Relaxed structures from a DFT study of interstitial Al at the Frank partial of interstitial type in Si (Fd-3m)

They can include metastable forms and reference structures, such as a clean host or a free molecule. Learned potentials proposed many of the starting structures, and made any amorphous part.

The defect in the dipole's cell (AlSi624, charge -1), relaxed in r2SCAN:
625
Lattice="20.0514 -20.3168 -0.0005 20.2121 20.3168 -0.0013 0 0 15.3992" pbc="T T T"
Si 25.357 -12.414 0.024
Si 18.649 -9.769 0.018
Si 14.129 -9.151 0
Si 20.895 -9.029 0.042
Si 14.14 -6.763 0.041
Si 25.576 6.814 0.039
Si 18.803 9.015 0.037
Si 21.05 9.768 0.012
Si 14.337 12.388 0.03
Si 25.372 -10.075 0.066
Si 27.657 -9.555 0.114
Si 27.657 -7.18 0.138
Si 20.915 -6.681 0.084
Si 23.19 -6.006 0.109
Si 16.373 -5.898 0.068
Si 23.229 -3.637 0.149
Si 16.385 -3.52 0.121
Si 11.8 -2.811 0.12
Si 18.662 -2.744 0.134
Si 21.054 2.744 0.118
Si 23.34 3.518 0.097
Si 16.457 3.596 0.14
Si 23.349 5.906 0.052
Si 16.503 5.972 0.101
Si 9.782 6.546 0.136
Si 18.782 6.663 0.075
Si 12.048 7.123 0.125
Si 12.046 9.5 0.114
Si 14.326 10.044 0.064
Si 29.938 -6.655 0.178
Si 25.506 -2.946 0.183
Si 18.711 -0.372 0.198
Si 20.984 0.37 0.202
Si 14.171 2.886 0.169
Si 9.76 4.151 0.178
Si 29.96 -4.295 0.26
Si 25.514 -0.543 0.31
Si 14.176 0.466 0.282
Si 11.914 -0.299 0.427
Si 27.79 0.114 0.498
Si 8.29 -1.337 1.471
Si 31.333 1.343 1.478
Si 6.002 -1.135 1.594
Si 33.629 1.152 1.596
Si 19.721 -19.149 1.747
Si 35.829 -1.947 1.746
Si 33.721 -1.112 1.67
Si 5.943 1.125 1.651
Si 3.831 1.949 1.738
Si 37.783 1.975 1.727
Si 22.07 18.352 1.728
Si 19.921 19.157 1.749
Si 17.562 -16 1.832
Si 6.378 -4.757 1.839
Si 8.499 -3.629 1.838
Si 31.198 3.666 1.791
Si 33.319 4.783 1.833
Si 22.119 16.013 1.83
Si 24.118 -16.071 1.868
Si 19.756 -15.212 1.852
Si 26.445 -13.268 1.948
Si 13.09 -13.204 1.856
Si 19.757 -12.881 1.896
Si 15.27 -12.232 1.883
Si 21.991 -12.158 1.92
Si 15.278 -9.874 1.921
Si 10.812 -9.565 1.882
Si 17.505 -9.023 1.946
Si 10.857 -7.188 1.883
Si 33.33 -4.744 1.912
Si 35.62 -4.25 1.878
Si 26.73 3.552 1.944
Si 6.363 4.727 1.899
Si 26.738 6.011 1.94
Si 28.848 7.214 1.859
Si 22.2 9.026 1.938
Si 28.891 9.596 1.879
Si 24.422 9.902 1.916
Si 17.703 12.15 1.921
Si 24.426 12.257 1.882
Si 19.935 12.882 1.894
Si 26.608 13.237 1.861
Si 19.927 15.214 1.853
Si 28.746 -10.465 2.043
Si 22.011 -9.824 1.963
Si 24.286 -9.204 1.992
Si 24.306 -6.843 2.03
Si 17.52 -6.662 1.989
Si 12.979 -6.029 1.968
Si 19.781 -5.892 2.011
Si 12.968 -3.594 2.035
Si 24.474 2.731 2.044
Si 19.894 3.522 2.041
Si 19.926 5.887 2.002
Si 22.191 6.661 1.974
Si 15.394 6.817 2.023
Si 8.697 7.476 2.048
Si 15.414 9.181 1.99
Si 17.687 9.814 1.96
Si 13.255 13.244 1.959
Si 31.016 -7.554 2.082
Si 26.587 -6.234 2.062
Si 26.619 -3.831 2.101
Si 19.813 -3.529 2.055
Si 22.1 -2.803 2.075
Si 15.229 -2.74 2.052
Si 22.126 -0.424 2.132
Si 17.571 0.415 2.129
Si 17.604 2.792 2.066
Si 10.795 3.146 2.137
Si 13.075 3.788 2.085
Si 13.116 6.192 2.052
Si 10.967 10.398 2.054
Si 28.907 -3.233 2.192
Si 15.306 -0.346 2.18
Si 24.391 0.331 2.183
Si 10.876 0.712 2.427
Si 28.815 -0.819 2.487
Si 8.82 -0.069 3.332
Si 30.845 0.069 3.353
Si 5.02 -1.919 3.541
Si 34.624 1.937 3.543
Si 32.525 -1.588 3.592
Si 2.863 -1.159 3.646
Si 36.781 1.169 3.646
Si 7.144 1.592 3.571
Si 20.738 -18.348 3.678
Si 36.827 -1.145 3.67
Si 2.826 1.152 3.661
Si 29.967 4.164 3.743
Si 34.52 4.231 3.746
Si 18.913 18.353 3.682
Si 20.833 -16.008 3.771
Si 23.05 -15.273 3.795
Si 16.474 -15.231 3.764
Si 23.082 -12.961 3.841
Si 16.437 -12.909 3.802
Si 18.649 -12.105 3.823
Si 11.958 -10.228 3.806
Si 14.119 -9.164 3.847
Si 9.706 -6.533 3.796
Si 5.171 -4.206 3.751
Si 9.724 -4.145 3.785
Si 32.243 -3.88 3.832
Si 7.447 3.872 3.82
Si 29.993 6.56 3.777
Si 32.127 7.724 3.78
Si 25.584 9.18 3.835
Si 27.741 10.259 3.8
Si 21.047 12.11 3.822
Si 27.782 12.623 3.786
Si 23.253 12.935 3.797
Si 16.615 12.953 3.846
Si 16.639 15.268 3.804
Si 23.214 15.253 3.76
Si 18.853 16.01 3.776
Si 25.361 -12.408 3.873
Si 25.377 -10.066 3.914
Si 18.654 -9.765 3.867
Si 20.902 -9.019 3.891
Si 14.136 -6.773 3.889
Si 20.925 -6.669 3.932
Si 16.37 -5.904 3.917
Si 27.886 2.818 3.909
Si 23.344 5.901 3.901
Si 18.781 6.662 3.924
Si 25.582 6.782 3.854
Si 18.801 9.015 3.887
Si 21.048 9.767 3.859
Si 14.327 10.044 3.916
Si 14.339 12.389 3.883
Si 27.662 -9.541 3.962
Si 27.659 -7.161 3.984
Si 29.928 -6.598 4.013
Si 23.204 -5.984 3.957
Si 23.246 -3.608 3.998
Si 16.384 -3.524 3.97
Si 25.533 -2.903 4.031
Si 11.799 -2.813 3.969
Si 18.661 -2.746 3.983
Si 18.712 -0.374 4.046
Si 20.986 0.368 4.047
Si 21.036 2.742 3.977
Si 14.171 2.884 4.018
Si 23.312 3.516 3.952
Si 16.458 3.595 3.989
Si 9.76 4.15 4.028
Si 16.502 5.971 3.951
Si 9.783 6.544 3.987
Si 12.05 7.117 3.979
Si 12.049 9.492 3.971
Si 29.941 -4.208 4.076
Si 25.523 -0.479 4.139
Si 14.176 0.465 4.132
Si 11.914 -0.3 4.277
Si 27.785 0.284 4.299
Si 8.29 -1.336 5.317
Si 31.363 1.348 5.342
Si 6.002 -1.135 5.443
Si 33.717 -1.114 5.524
Si 5.942 1.125 5.501
Si 33.654 1.15 5.455
Si 19.726 -19.15 5.601
Si 35.827 -1.946 5.597
Si 3.83 1.95 5.587
Si 37.789 1.976 5.583
Si 22.071 18.352 5.583
Si 19.922 19.157 5.604
Si 24.12 -16.07 5.717
Si 17.57 -15.998 5.679
Si 19.763 -15.21 5.701
Si 13.086 -13.203 5.701
Si 19.761 -12.879 5.743
Si 15.27 -12.231 5.728
Si 10.812 -9.566 5.728
Si 10.856 -7.188 5.729
Si 6.378 -4.755 5.682
Si 35.619 -4.249 5.726
Si 8.498 -3.628 5.684
Si 31.184 3.657 5.655
Si 6.364 4.728 5.748
Si 33.308 4.787 5.671
Si 28.846 7.223 5.711
Si 28.888 9.603 5.722
Si 24.416 9.912 5.743
Si 24.423 12.264 5.719
Si 19.937 12.882 5.745
Si 26.607 13.239 5.701
Si 19.929 15.214 5.705
Si 22.12 16.012 5.683
Si 26.446 -13.265 5.796
Si 21.995 -12.153 5.768
Si 15.278 -9.874 5.768
Si 22.016 -9.818 5.812
Si 24.291 -9.195 5.84
Si 17.506 -9.022 5.793
Si 17.522 -6.661 5.837
Si 12.979 -6.03 5.816
Si 33.325 -4.736 5.761
Si 26.744 3.601 5.832
Si 26.726 6.052 5.792
Si 22.188 6.663 5.821
Si 22.197 9.029 5.785
Si 15.415 9.18 5.841
Si 17.688 9.813 5.811
Si 17.705 12.15 5.773
Si 13.252 13.252 5.807
Si 28.746 -10.46 5.889
Si 31.008 -7.527 5.915
Si 24.312 -6.832 5.878
Si 26.593 -6.217 5.909
Si 19.785 -5.889 5.86
Si 26.627 -3.808 5.949
Si 12.967 -3.595 5.883
Si 19.816 -3.525 5.903
Si 22.105 -2.797 5.925
Si 15.229 -2.741 5.901
Si 24.479 2.741 5.883
Si 17.598 2.791 5.919
Si 19.885 3.521 5.896
Si 13.074 3.785 5.935
Si 19.924 5.887 5.851
Si 13.117 6.188 5.904
Si 15.394 6.817 5.874
Si 8.699 7.479 5.896
Si 10.963 10.415 5.895
Si 28.904 -3.163 6.022
Si 22.129 -0.419 5.98
Si 15.307 -0.347 6.03
Si 24.395 0.342 6.034
Si 17.574 0.415 5.979
Si 10.794 3.145 5.986
Si 28.804 -0.713 6.326
Si 10.875 0.711 6.276
Si 8.819 -0.071 7.182
Si 30.847 0.1 7.227
Si 5.024 -1.923 7.391
Si 32.513 -1.578 7.447
Si 7.145 1.591 7.421
Si 34.625 1.941 7.407
Si 20.742 -18.349 7.53
Si 2.868 -1.16 7.497
Si 36.819 -1.144 7.524
Si 2.829 1.152 7.512
Si 36.781 1.171 7.501
Si 18.908 18.353 7.535
Si 20.837 -16.008 7.62
Si 23.052 -15.273 7.644
Si 16.477 -15.228 7.604
Si 16.442 -12.905 7.646
Si 9.707 -6.524 7.64
Si 5.175 -4.211 7.601
Si 9.724 -4.139 7.631
Si 29.978 4.189 7.607
Si 34.52 4.238 7.584
Si 29.998 6.583 7.628
Si 32.135 7.735 7.628
Si 27.738 10.282 7.638
Si 27.781 12.64 7.628
Si 23.259 12.927 7.647
Si 23.218 15.247 7.611
Si 18.851 16.01 7.626
Si 23.082 -12.96 7.69
Si 25.361 -12.407 7.721
Si 18.653 -12.103 7.669
Si 11.961 -10.218 7.655
Si 18.656 -9.763 7.714
Si 14.123 -9.159 7.695
Si 20.903 -9.018 7.739
Si 14.137 -6.769 7.737
Si 32.24 -3.872 7.683
Si 7.447 3.873 7.67
Si 25.553 6.846 7.686
Si 18.802 9.016 7.738
Si 25.571 9.225 7.667
Si 21.049 9.769 7.709
Si 21.05 12.11 7.672
Si 14.336 12.392 7.731
Si 16.613 12.955 7.696
Si 16.636 15.27 7.654
Si 25.377 -10.066 7.762
Si 27.662 -9.54 7.809
Si 27.657 -7.16 7.829
Si 20.926 -6.668 7.781
Si 29.922 -6.584 7.847
Si 23.205 -5.984 7.806
Si 16.372 -5.901 7.765
Si 23.247 -3.608 7.849
Si 16.385 -3.522 7.818
Si 11.799 -2.81 7.817
Si 18.663 -2.745 7.832
Si 21.045 2.744 7.822
Si 27.905 2.835 7.766
Si 23.328 3.523 7.805
Si 16.451 3.596 7.838
Si 23.338 5.913 7.753
Si 16.502 5.972 7.8
Si 9.782 6.545 7.835
Si 18.782 6.664 7.774
Si 12.048 7.122 7.824
Si 12.046 9.499 7.812
Si 14.326 10.047 7.764
Si 29.934 -4.19 7.903
Si 25.533 -2.903 7.883
Si 18.718 -0.372 7.897
Si 20.996 0.369 7.901
Si 14.166 2.884 7.869
Si 9.76 4.151 7.877
Si 25.515 -0.478 7.993
Si 14.176 0.465 7.981
Si 11.914 -0.299 8.125
Si 27.762 0.3 8.184
Si 8.291 -1.338 9.169
Si 31.351 1.384 9.227
Si 6.003 -1.137 9.294
Si 33.641 1.161 9.315
Si 33.698 -1.103 9.384
Si 5.944 1.123 9.351
Si 3.832 1.949 9.437
Si 37.788 1.976 9.438
Si 22.073 18.349 9.431
Si 19.725 -19.15 9.452
Si 17.569 -15.998 9.524
Si 19.762 -15.211 9.546
Si 13.104 -13.181 9.547
Si 6.38 -4.759 9.535
Si 8.5 -3.631 9.536
Si 35.811 -1.94 9.45
Si 31.208 3.711 9.515
Si 33.336 4.807 9.517
Si 22.122 16.009 9.532
Si 19.925 19.156 9.452
Si 24.119 -16.07 9.568
Si 26.445 -13.266 9.645
Si 19.758 -12.881 9.592
Si 15.284 -12.221 9.574
Si 21.991 -12.157 9.617
Si 15.284 -9.864 9.616
Si 10.816 -9.545 9.575
Si 17.51 -9.018 9.641
Si 10.856 -7.173 9.575
Si 33.323 -4.735 9.61
Si 35.615 -4.245 9.575
Si 26.688 3.729 9.57
Si 6.363 4.728 9.598
Si 26.704 6.139 9.602
Si 28.852 7.272 9.552
Si 22.199 9.032 9.637
Si 28.885 9.638 9.562
Si 24.422 9.905 9.605
Si 17.704 12.151 9.623
Si 24.427 12.259 9.576
Si 19.938 12.882 9.595
Si 26.611 13.235 9.555
Si 19.929 15.213 9.554
Si 28.744 -10.461 9.737
Si 22.011 -9.824 9.661
Si 24.287 -9.203 9.688
Si 24.305 -6.843 9.728
Si 17.523 -6.657 9.686
Si 12.982 -6.022 9.664
Si 19.784 -5.89 9.709
Si 12.969 -3.59 9.732
Si 15.231 -2.738 9.75
Si 24.478 2.742 9.746
Si 19.88 3.524 9.737
Si 19.924 5.889 9.702
Si 22.187 6.669 9.677
Si 15.394 6.817 9.723
Si 8.698 7.479 9.745
Si 15.415 9.181 9.689
Si 17.688 9.814 9.661
Si 10.962 10.416 9.738
Si 13.25 13.252 9.655
Si 31.005 -7.527 9.751
Si 26.587 -6.232 9.757
Si 26.62 -3.829 9.797
Si 19.816 -3.525 9.753
Si 22.104 -2.803 9.778
Si 22.138 -0.42 9.839
Si 17.575 0.416 9.827
Si 17.595 2.792 9.763
Si 10.794 3.146 9.837
Si 13.074 3.787 9.785
Si 13.115 6.192 9.752
Si 28.904 -3.194 9.863
Si 15.308 -0.345 9.878
Si 24.413 0.329 9.904
Si 10.875 0.711 10.126
Si 28.78 -0.771 10.198
Si 8.821 -0.071 11.032
Si 30.805 0.086 11.069
Si 5.024 -1.924 11.241
Si 32.488 -1.582 11.302
Si 2.868 -1.161 11.346
Si 7.146 1.591 11.27
Si 34.613 1.94 11.268
Si 20.742 -18.349 11.38
Si 36.822 -1.142 11.369
Si 2.829 1.151 11.362
Si 36.771 1.171 11.353
Si 34.533 4.239 11.432
Si 18.909 18.353 11.381
Si 20.83 -16.009 11.471
Si 23.047 -15.275 11.495
Si 16.483 -15.229 11.452
Si 23.078 -12.963 11.54
Si 16.438 -12.908 11.499
Si 18.647 -12.109 11.52
Si 11.991 -10.148 11.505
Si 14.147 -9.124 11.546
Si 9.709 -6.528 11.495
Si 5.176 -4.212 11.452
Si 9.726 -4.142 11.484
Si 32.239 -3.88 11.535
Si 27.975 3.501 11.467
Si 7.446 3.873 11.52
Si 30.109 4.48 11.452
Si 30.081 6.785 11.473
Si 32.205 7.837 11.478
Si 25.581 9.205 11.533
Si 27.744 10.271 11.501
Si 21.05 12.11 11.523
Si 27.784 12.632 11.485
Si 23.26 12.926 11.501
Si 16.613 12.957 11.545
Si 23.219 15.246 11.462
Si 16.634 15.273 11.504
Si 18.85 16.01 11.475
Si 25.358 -12.411 11.571
Si 25.372 -10.071 11.612
Si 18.647 -9.772 11.565
Si 20.891 -9.035 11.589
Si 14.148 -6.745 11.588
Si 20.907 -6.69 11.632
Si 16.381 -5.889 11.616
Si 23.297 3.53 11.643
Si 23.341 5.915 11.605
Si 18.782 6.664 11.626
Si 25.572 6.816 11.567
Si 18.803 9.016 11.588
Si 21.051 9.769 11.562
Si 14.326 10.046 11.613
Si 14.336 12.39 11.578
Si 27.658 -9.549 11.659
Si 27.653 -7.172 11.679
Si 29.924 -6.612 11.691
Si 23.18 -6.025 11.658
Si 29.939 -4.233 11.745
Si 23.207 -3.664 11.701
Si 16.389 -3.514 11.668
Si 25.481 -2.998 11.739
Si 11.8 -2.811 11.668
Si 18.666 -2.741 11.682
Si 18.716 -0.37 11.745
Si 20.991 0.37 11.75
Si 21.028 2.743 11.662
Si 14.17 2.885 11.718
Si 16.457 3.596 11.689
Si 9.759 4.151 11.728
Si 16.502 5.972 11.65
Si 9.781 6.546 11.685
Si 12.047 7.124 11.673
Si 12.045 9.502 11.659
Si 14.177 0.466 11.831
Si 25.425 -0.613 11.882
Si 11.914 -0.299 11.975
Si 27.7 -0.215 12.208
Si 28.551 1.846 12.912
Si 8.291 -1.338 13.019
Si 6.003 -1.137 13.144
Si 33.561 1.166 13.145
Si 31.217 1.411 13.069
Si 33.696 -1.097 13.221
Si 5.944 1.123 13.201
Si 19.724 -19.151 13.3
Si 35.808 -1.934 13.291
Si 3.832 1.949 13.286
Si 37.787 1.974 13.285
Si 22.073 18.349 13.28
Si 19.925 19.156 13.3
Si 24.117 -16.07 13.418
Si 17.56 -16 13.38
Si 19.754 -15.214 13.401
Si 13.113 -13.165 13.405
Si 19.752 -12.885 13.444
Si 15.289 -12.212 13.431
Si 10.82 -9.544 13.434
Si 10.858 -7.174 13.434
Si 6.38 -4.761 13.386
Si 35.613 -4.24 13.425
Si 8.501 -3.631 13.387
Si 31.242 3.748 13.361
Si 6.362 4.728 13.448
Si 33.358 4.828 13.359
Si 28.872 7.273 13.425
Si 28.89 9.638 13.434
Si 24.429 12.254 13.429
Si 19.937 12.882 13.445
Si 26.612 13.232 13.409
Si 19.928 15.214 13.404
Si 22.122 16.009 13.382
Si 26.444 -13.266 13.496
Si 21.986 -12.164 13.468
Si 15.287 -9.858 13.47
Si 22.004 -9.832 13.512
Si 24.279 -9.218 13.541
Si 17.512 -9.016 13.495
Si 17.523 -6.656 13.539
Si 12.983 -6.021 13.518
Si 33.324 -4.743 13.459
Si 24.47 2.747 13.543
Si 26.674 3.723 13.46
Si 26.733 6.123 13.508
Si 22.19 6.666 13.529
Si 22.201 9.03 13.489
Si 15.414 9.181 13.539
Si 17.688 9.814 13.51
Si 24.426 9.898 13.463
Si 17.704 12.151 13.471
Si 13.252 13.246 13.504
Si 28.744 -10.463 13.589
Si 31.008 -7.533 13.607
Si 24.294 -6.863 13.581
Si 26.575 -6.263 13.614
Si 19.783 -5.891 13.561
Si 12.97 -3.589 13.584
Si 19.813 -3.526 13.605
Si 22.098 -2.805 13.628
Si 15.232 -2.737 13.601
Si 17.602 2.793 13.617
Si 19.891 3.523 13.593
Si 13.075 3.788 13.634
Si 19.926 5.888 13.552
Si 13.115 6.193 13.601
Si 15.394 6.817 13.573
Si 8.697 7.478 13.595
Si 10.963 10.412 13.59
Si 26.607 -3.873 13.659
Si 22.124 -0.419 13.69
Si 15.308 -0.344 13.729
Si 17.574 0.417 13.677
Si 10.795 3.146 13.687
Si 28.926 -3.386 13.768
Si 24.39 0.33 13.761
Si 10.876 0.711 13.976
Si 28.82 -1.067 14.148
Si 8.82 -0.071 14.882
Si 30.814 0.027 14.901
Si 5.024 -1.924 15.091
Si 32.517 -1.599 15.148
Si 7.146 1.591 15.12
Si 34.597 1.94 15.079
Si 20.742 -18.35 15.228
Si 2.868 -1.16 15.194
Si 36.819 -1.141 15.214
Si 2.83 1.151 15.211
Si 36.759 1.173 15.193
Si 18.906 18.355 15.228
Si 20.829 -16.01 15.322
Si 23.046 -15.276 15.346
Si 16.47 -15.232 15.311
Si 9.708 -6.527 15.35
Si 5.175 -4.212 15.302
Si 9.725 -4.141 15.336
Si 34.515 4.236 15.292
Si 30.007 4.253 15.285
Si 30.036 6.608 15.33
Si 32.151 7.759 15.332
Si 27.783 12.634 15.342
Si 23.219 15.245 15.312
Si 18.849 16.012 15.324
Si 23.077 -12.965 15.391
Si 16.437 -12.909 15.354
Si 18.647 -12.108 15.374
Si 11.972 -10.205 15.358
Si 32.245 -3.894 15.386
Al 28.011 2.68 15.369
Si 7.447 3.873 15.369
Si 25.583 9.203 15.396
Si 27.742 10.275 15.363
Si 21.049 12.11 15.372
Si 23.26 12.925 15.351
Si 16.612 12.956 15.393
Si 16.634 15.272 15.35
